Relaxed crystal structures

LiDyPd6O8 (Pm-3), relaxed in r2SCAN:
{"group": "Pm-3", "cell": {"a": 5.734}, "sites": [["Li", "1a", 0, 0, 0], ["Dy", "1b", 0.5, 0.5, 0.5], ["Pd", "6f", 0.2479, 0, 0.5], ["O", "8i", 0.2568, 0.2568, 0.2568]]}

PdO2 (P42/mnm), relaxed in r2SCAN:
{"group": "P4_2/mnm", "cell": {"a": 4.52, "c": 3.14}, "sites": [["Pd", "2a", 0, 0, 0], ["O", "4f", 0.3082, 0.3082, 0]]}

LiDy2Pd5 (I4/mmm), relaxed in r2SCAN:
{"group": "I4/mmm", "cell": {"a": 5.879, "c": 7.858}, "sites": [["Li", "2a", 0, 0, 0], ["Dy", "4c", 0, 0.5, 0], ["Pd", "2b", 0, 0, 0.5], ["Pd", "8f", 0.25, 0.25, 0.25]]}

Li3Pd5 (Cmmm), relaxed in r2SCAN:
{"group": "Cmmm", "cell": {"a": 7.554, "b": 7.566, "c": 3.917}, "sites": [["Li", "2a", 0, 0, 0], ["Li", "4j", 0, 0.2617, 0.5], ["Pd", "2b", 0.5, 0, 0], ["Pd", "4e", 0.25, 0.25, 0], ["Pd", "4h", 0.2406, 0, 0.5]]}

Li2Pd13 (P-1), relaxed in r2SCAN:
{"group": "P-1", "cell": {"a": 4.765, "b": 6.733, "c": 7.254, "alpha": 71.97, "beta": 83.7, "gamma": 89.97}, "sites": [["Li", "2i", 0.0684, 0.1359, 0.6043], ["Pd", "1a", 0, 0, 0], ["Pd", "2i", 0.1314, 0.2643, 0.2048], ["Pd", "2i", 0.1998, 0.3996, 0.7971], ["Pd", "2i", 0.265, 0.5357, 0.4013], ["Pd", "2i", 0.3356, 0.6702, 0.9997], ["Pd", "2i", 0.396, 0.804, 0.5989], ["Pd", "2i", 0.4654, 0.9345, 0.2035]]}

Li3Pd13 (Amm2), relaxed in r2SCAN:
{"group": "Amm2", "cell": {"a": 7.861, "b": 7.789, "c": 7.57}, "sites": [["Li", "2a", 0, 0, 0], ["Li", "4c", 0.2536, 0, 0.2585], ["Pd", "2a", 0, 0, 0.5004], ["Pd", "2b", 0.5, 0, 0.0109], ["Pd", "2b", 0.5, 0, 0.5019], ["Pd", "4c", 0.2463, 0, 0.7592], ["Pd", "4d", 0, 0.2476, 0.2541], ["Pd", "4e", 0.5, 0.2493, 0.7563], ["Pd", "8f", 0.2469, 0.2501, 0.0063]]}

LiPd (P-6m2), relaxed in r2SCAN:
{"group": "P-6m2", "cell": {"a": 2.772, "c": 4.123}, "sites": [["Li", "1a", 0, 0, 0], ["Pd", "1d", "1/3", "2/3", 0.5]]}

Li7Pd5 (C2/m), relaxed in r2SCAN:
{"group": "C2/m", "cell": {"a": 14.065, "b": 2.73, "c": 10.061, "beta": 119.53}, "sites": [["Li", "2a", 0, 0, 0], ["Li", "4i", 0.1527, 0, 0.7571], ["Li", "4i", 0.1699, 0, 0.5109], ["Li", "4i", 0.4759, 0, 0.7467], ["Pd", "2d", 0, 0.5, 0.5], ["Pd", "4i", 0.1828, 0, 0.2509], ["Pd", "4i", 0.3382, 0, 0.0031]]}

Li5Pd3 (Cmmm), relaxed in r2SCAN:
{"group": "Cmmm", "cell": {"a": 5.886, "b": 8.547, "c": 4.284}, "sites": [["Li", "2a", 0, 0, 0], ["Li", "4e", 0.25, 0.25, 0], ["Li", "4h", 0.26, 0, 0.5], ["Pd", "2b", 0.5, 0, 0], ["Pd", "4j", 0, 0.2518, 0.5]]}

Li4Pd3 (I4/mmm), relaxed in r2SCAN:
{"group": "I4/mmm", "cell": {"a": 2.981, "c": 21.128}, "sites": [["Li", "4e", 0, 0, 0.2921], ["Li", "4e", 0, 0, 0.4302], ["Pd", "2a", 0, 0, 0], ["Pd", "4e", 0, 0, 0.1411]]}
